Relaxed structures from a DFT study of AlI3 adsorbed on Al/Ni-terminated NiAl(110) precovered with 12.8 Al per nm²

They can include metastable forms and reference structures, such as a clean host or a free molecule. Learned potentials proposed many of the starting structures, and made any amorphous part.

A slab (Al45I3Ni32), relaxed in rev-vdW-DF2 with the first 32 atoms held:
80
Lattice="9.9787 0 0 -3.3262 9.408 0 0 0 25" pbc="T T F"
Ni 0 0 6
Al 2.495 0 6
Ni 4.989 0 6
Al 7.484 0 6
Al -0.832 2.352 6
Ni 1.663 2.352 6
Al 4.158 2.352 6
Ni 6.652 2.352 6
Ni -1.663 4.704 6
Al 0.832 4.704 6
Ni 3.326 4.704 6
Al 5.821 4.704 6
Al -2.495 7.056 6
Ni 0 7.056 6
Al 2.495 7.056 6
Ni 4.989 7.056 6
Al 0.832 1.176 8.037
Ni 3.326 1.176 8.037
Al 5.821 1.176 8.037
Ni 8.316 1.176 8.037
Ni 0 3.528 8.037
Al 2.495 3.528 8.037
Ni 4.989 3.528 8.037
Al 7.484 3.528 8.037
Al -0.832 5.88 8.037
Ni 1.663 5.88 8.037
Al 4.158 5.88 8.037
Ni 6.653 5.88 8.037
Ni -1.663 8.232 8.037
Al 0.832 8.232 8.037
Ni 3.326 8.232 8.037
Al 5.821 8.232 8.037
Al 2.501 0.002 10.049
Al 7.488 0.007 10.049
Al 4.158 2.345 10.049
Al 5.819 4.695 10.047
Al 2.49 7.05 10.049
Al -2.487 7.061 10.047
Ni 6.653 2.349 10.092
Ni 1.661 2.354 10.067
Al 9.143 2.353 10.054
Al 0.829 4.707 10.054
Ni 3.329 4.702 10.063
Ni 8.309 4.708 10.103
Ni 0.003 7.056 10.092
Ni 4.992 7.054 10.068
Ni -3.323 9.406 10.063
Ni 1.668 9.405 10.1
Ni 4.995 3.497 12.036
Ni -1.632 8.237 12.036
Ni 3.328 8.231 12.045
Al 0.821 1.163 12.099
Ni 3.307 1.19 12.091
Ni 8.3 1.192 12.058
Ni 0.016 3.516 12.084
Al 2.503 3.542 12.1
Ni 1.643 5.89 12.058
Al 4.146 5.872 12.11
Ni 6.64 5.889 12.052
Al 5.825 8.246 12.111
Al 5.812 1.169 12.157
Al 7.493 3.538 12.159
Al -0.838 5.868 12.159
Al 0.836 8.243 12.157
Al 2.466 0.112 14.149
Al 4.043 2.341 14.149
Al -0.717 2.359 14.139
Al 0.862 4.593 14.139
Al 5.799 4.801 14.055
Al 7.387 7.043 14.056
Al 2.611 7.085 14.109
Al 4.169 9.29 14.108
Al 6.658 2.357 14.7
Al -0.002 7.049 14.698
Al 3.351 4.741 15.153
Al 6.625 9.369 15.153
Al 6.468 6.004 16.472
I 8.298 4.708 17.714
I 4.14 5.172 17.745
I 6.474 8.475 17.744

A slab (Al45I3Ni32), relaxed in rev-vdW-DF2 with the first 32 atoms held:
80
Lattice="9.9787 0 0 -3.3262 9.408 0 0 0 25" pbc="T T F"
Ni 0 0 6
Al 2.495 0 6
Ni 4.989 0 6
Al 7.484 0 6
Al -0.832 2.352 6
Ni 1.663 2.352 6
Al 4.158 2.352 6
Ni 6.652 2.352 6
Ni -1.663 4.704 6
Al 0.832 4.704 6
Ni 3.326 4.704 6
Al 5.821 4.704 6
Al -2.495 7.056 6
Ni 0 7.056 6
Al 2.495 7.056 6
Ni 4.989 7.056 6
Al 0.832 1.176 8.037
Ni 3.326 1.176 8.037
Al 5.821 1.176 8.037
Ni 8.316 1.176 8.037
Ni 0 3.528 8.037
Al 2.495 3.528 8.037
Ni 4.989 3.528 8.037
Al 7.484 3.528 8.037
Al -0.832 5.88 8.037
Ni 1.663 5.88 8.037
Al 4.158 5.88 8.037
Ni 6.653 5.88 8.037
Ni -1.663 8.232 8.037
Al 0.832 8.232 8.037
Ni 3.326 8.232 8.037
Al 5.821 8.232 8.037
Al 2.498 0.008 10.039
Al 0.836 4.708 10.044
Al 2.492 7.049 10.041
Al -2.493 7.066 10.035
Ni -0.001 0.007 10.072
Al 7.482 0.005 10.058
Al 4.156 2.341 10.06
Ni 6.651 2.345 10.085
Ni 1.659 2.351 10.074
Al 9.14 2.357 10.057
Ni -1.66 4.721 10.098
Ni 3.334 4.702 10.072
Al 5.821 4.695 10.056
Ni -0.006 7.054 10.087
Ni 4.986 7.051 10.075
Ni 1.662 9.4 10.094
Ni 4.997 3.49 12.05
Ni 1.673 5.878 12.033
Ni 6.661 5.911 12.044
Ni -1.655 8.258 12.008
Al 0.812 1.177 12.127
Ni 3.296 1.152 12.108
Al 5.803 1.156 12.149
Ni 8.287 1.203 12.071
Ni 0.03 3.543 12.065
Al 2.515 3.527 12.104
Al 7.497 3.544 12.127
Al 4.162 5.868 12.147
Al 0.819 8.219 12.135
Ni 3.302 8.209 12.06
Al 5.803 8.256 12.103
Al -0.82 5.886 12.18
Al 7.411 7.111 14.015
Al -0.719 2.463 14.132
Al 0.898 4.646 14.108
Al 5.91 4.811 14.06
Al 2.481 7.093 14.128
Al 4.144 9.24 14.117
Al 2.517 0.007 14.168
Al 4.021 2.308 14.159
Al 6.654 2.327 14.646
Al -0.081 6.943 15.028
Al 9.942 0.079 15.079
Al 3.462 4.774 15.061
Al 6.622 6.511 16.457
I -1.051 5.797 17.602
I 4.581 5.292 17.724
I 6.38 8.933 17.761

A slab (Al45I3Ni32), relaxed in rev-vdW-DF2 with the first 32 atoms held:
80
Lattice="9.9787 0 0 -3.3262 9.408 0 0 0 25" pbc="T T F"
Ni 0 0 6
Al 2.495 0 6
Ni 4.989 0 6
Al 7.484 0 6
Al -0.832 2.352 6
Ni 1.663 2.352 6
Al 4.158 2.352 6
Ni 6.652 2.352 6
Ni -1.663 4.704 6
Al 0.832 4.704 6
Ni 3.326 4.704 6
Al 5.821 4.704 6
Al -2.495 7.056 6
Ni 0 7.056 6
Al 2.495 7.056 6
Ni 4.989 7.056 6
Al 0.832 1.176 8.037
Ni 3.326 1.176 8.037
Al 5.821 1.176 8.037
Ni 8.316 1.176 8.037
Ni 0 3.528 8.037
Al 2.495 3.528 8.037
Ni 4.989 3.528 8.037
Al 7.484 3.528 8.037
Al -0.832 5.88 8.037
Ni 1.663 5.88 8.037
Al 4.158 5.88 8.037
Ni 6.653 5.88 8.037
Ni -1.663 8.232 8.037
Al 0.832 8.232 8.037
Ni 3.326 8.232 8.037
Al 5.821 8.232 8.037
Al 7.487 0.004 10.039
Al 4.16 2.36 10.048
Al 9.146 2.35 10.036
Al 5.813 4.704 10.047
Al -2.488 7.061 10.048
Al -0.829 9.4 10.047
Ni 4.997 0.002 10.085
Ni 9.975 0.003 10.075
Ni 1.662 2.346 10.08
Ni 6.656 2.349 10.075
Al 0.828 4.699 10.063
Ni 3.321 4.703 10.077
Ni 8.311 4.7 10.08
Ni 0.001 7.051 10.077
Al 2.493 7.053 10.073
Ni 4.989 7.064 10.085
Ni 3.336 1.177 12.047
Ni 8.321 1.184 12.03
Ni 6.65 5.889 12.048
Al 0.837 1.157 12.126
Al 5.825 1.202 12.132
Ni -0.034 3.479 12.076
Al 2.479 3.515 12.135
Al 7.464 3.527 12.125
Ni 4.964 3.555 12.053
Al -0.839 5.861 12.135
Ni 1.643 5.852 12.068
Al 4.155 5.894 12.126
Ni -1.629 8.217 12.053
Al 0.846 8.233 12.125
Al 5.844 8.244 12.132
Ni 3.357 8.276 12.088
Al 7.492 0.009 14.095
Al 2.536 0.114 14.115
Al 4.173 2.24 14.11
Al -0.824 2.363 14.143
Al 0.729 4.558 14.145
Al 5.915 4.779 14.115
Al 7.372 7.032 14.111
Al 2.568 7.16 14.083
Al 3.315 4.699 14.682
Al -0.002 7.044 14.681
Al 0.08 0.008 15.071
Al 6.634 2.427 15.071
Al 3.93 9.079 16.681
I 6.399 1.982 17.792
I 6.394 9.049 17.793
I 2.624 7.22 17.864

A slab (Al45I3Ni32), relaxed in rev-vdW-DF2 with the first 32 atoms held:
80
Lattice="9.9787 0 0 -3.3262 9.408 0 0 0 25" pbc="T T F"
Ni 0 0 6
Al 2.495 0 6
Ni 4.989 0 6
Al 7.484 0 6
Al -0.832 2.352 6
Ni 1.663 2.352 6
Al 4.158 2.352 6
Ni 6.652 2.352 6
Ni -1.663 4.704 6
Al 0.832 4.704 6
Ni 3.326 4.704 6
Al 5.821 4.704 6
Al -2.495 7.056 6
Ni 0 7.056 6
Al 2.495 7.056 6
Ni 4.989 7.056 6
Al 0.832 1.176 8.037
Ni 3.326 1.176 8.037
Al 5.821 1.176 8.037
Ni 8.316 1.176 8.037
Ni 0 3.528 8.037
Al 2.495 3.528 8.037
Ni 4.989 3.528 8.037
Al 7.484 3.528 8.037
Al -0.832 5.88 8.037
Ni 1.663 5.88 8.037
Al 4.158 5.88 8.037
Ni 6.653 5.88 8.037
Ni -1.663 8.232 8.037
Al 0.832 8.232 8.037
Ni 3.326 8.232 8.037
Al 5.821 8.232 8.037
Al 4.166 2.352 10.047
Al 0.833 4.706 10.037
Al 5.819 4.695 10.047
Al -2.498 7.064 10.047
Al 2.492 7.052 10.038
Al -0.839 9.403 10.047
Ni 0 0.005 10.077
Al 7.487 0.003 10.074
Al -0.828 2.357 10.064
Ni 1.668 2.356 10.08
Ni 6.657 2.353 10.077
Ni -1.661 4.71 10.079
Ni 3.322 4.707 10.075
Ni 0.003 7.053 10.074
Ni 4.981 7.053 10.085
Ni 1.663 9.4 10.085
Ni 3.329 1.167 12.047
Ni 1.658 5.873 12.03
Ni 6.642 5.879 12.046
Al 0.839 1.196 12.135
Al 5.824 1.161 12.126
Ni 8.336 1.205 12.072
Al 2.515 3.53 12.126
Ni 5.015 3.501 12.053
Al 7.5 3.541 12.134
Ni 0.036 3.579 12.078
Al -0.838 5.9 12.126
Al 4.154 5.854 12.133
Ni -1.698 8.248 12.053
Al 0.807 8.22 12.131
Ni 3.293 8.187 12.087
Al 5.805 8.23 12.124
Al 2.607 0.024 14.11
Al 4.066 2.276 14.115
Al -0.727 2.502 14.147
Al 0.826 4.695 14.145
Al 5.809 4.815 14.109
Al 7.44 6.945 14.113
Al 2.486 7.048 14.096
Al 4.083 9.299 14.083
Al 0.002 0.015 14.676
Al 6.665 2.356 14.68
Al 3.347 4.63 15.072
Al -0.081 7.047 15.074
Al 2.717 7.394 16.683
I 3.596 5.09 17.792
I 0.25 7.409 17.795
I 4.003 9.267 17.869

A slab (Al45I3Ni32), relaxed in rev-vdW-DF2 with the first 32 atoms held:
80
Lattice="9.9787 0 0 -3.3262 9.408 0 0 0 25" pbc="T T F"
Ni 0 0 6
Al 2.495 0 6
Ni 4.989 0 6
Al 7.484 0 6
Al -0.832 2.352 6
Ni 1.663 2.352 6
Al 4.158 2.352 6
Ni 6.652 2.352 6
Ni -1.663 4.704 6
Al 0.832 4.704 6
Ni 3.326 4.704 6
Al 5.821 4.704 6
Al -2.495 7.056 6
Ni 0 7.056 6
Al 2.495 7.056 6
Ni 4.989 7.056 6
Al 0.832 1.176 8.037
Ni 3.326 1.176 8.037
Al 5.821 1.176 8.037
Ni 8.316 1.176 8.037
Ni 0 3.528 8.037
Al 2.495 3.528 8.037
Ni 4.989 3.528 8.037
Al 7.484 3.528 8.037
Al -0.832 5.88 8.037
Ni 1.663 5.88 8.037
Al 4.158 5.88 8.037
Ni 6.653 5.88 8.037
Ni -1.663 8.232 8.037
Al 0.832 8.232 8.037
Ni 3.326 8.232 8.037
Al 5.821 8.232 8.037
Al 4.166 2.352 10.047
Al 0.833 4.706 10.036
Al 5.819 4.695 10.048
Al -2.498 7.064 10.046
Al 2.492 7.052 10.038
Al -0.839 9.403 10.047
Ni -0.001 0.005 10.077
Al 7.487 0.004 10.075
Al -0.828 2.357 10.064
Ni 1.668 2.356 10.08
Ni 6.658 2.353 10.077
Ni -1.661 4.71 10.079
Ni 3.322 4.706 10.075
Ni 0.003 7.053 10.074
Ni 4.981 7.053 10.085
Ni 1.664 9.4 10.085
Ni 3.329 1.166 12.047
Ni 1.659 5.873 12.03
Ni 6.642 5.88 12.047
Al 0.839 1.196 12.134
Al 5.824 1.16 12.125
Ni 8.336 1.205 12.075
Al 2.516 3.529 12.126
Ni 5.016 3.5 12.053
Al 7.501 3.542 12.134
Ni 0.037 3.579 12.077
Al -0.837 5.9 12.125
Al 4.155 5.853 12.132
Ni -1.698 8.248 12.051
Al 0.807 8.22 12.131
Ni 3.292 8.185 12.088
Al 5.805 8.23 12.125
Al 2.605 0.022 14.11
Al 4.066 2.273 14.115
Al -0.725 2.503 14.147
Al 0.826 4.696 14.145
Al 5.809 4.817 14.11
Al 7.443 6.945 14.113
Al 2.485 7.045 14.096
Al 4.079 9.297 14.084
Al -0.002 0.015 14.676
Al 6.666 2.357 14.675
Al 3.348 4.626 15.072
Al -0.081 7.047 15.079
Al 2.724 7.395 16.679
I 3.586 5.081 17.79
I 0.258 7.42 17.797
I 4.03 9.248 17.871
